Relaxed crystal structures

TiC (Fm-3m), relaxed in revTPSS:
{"group": "Fm-3m", "cell": {"a": 4.318}, "sites": [["Ti", "4a", 0, 0, 0], ["C", "4b", 0.5, 0.5, 0.5]]}

Cr5Al2C3 (R-3m), relaxed in r2SCAN:
{"group": "R-3m", "cell": {"a": 2.858, "c": 45.959}, "sites": [["Cr", "3a", 0, 0, 0], ["Cr", "6c", 0, 0, 0.1904], ["Cr", "6c", 0, 0, 0.2822], ["Al", "6c", 0, 0, 0.0974], ["C", "3b", 0, 0, 0.5], ["C", "6c", 0, 0, 0.3604]]}

CrC (P-6m2), relaxed in r2SCAN:
{"group": "P-6m2", "cell": {"a": 2.694, "c": 2.604}, "sites": [["Cr", "1a", 0, 0, 0], ["C", "1d", "1/3", "2/3", 0.5]]}
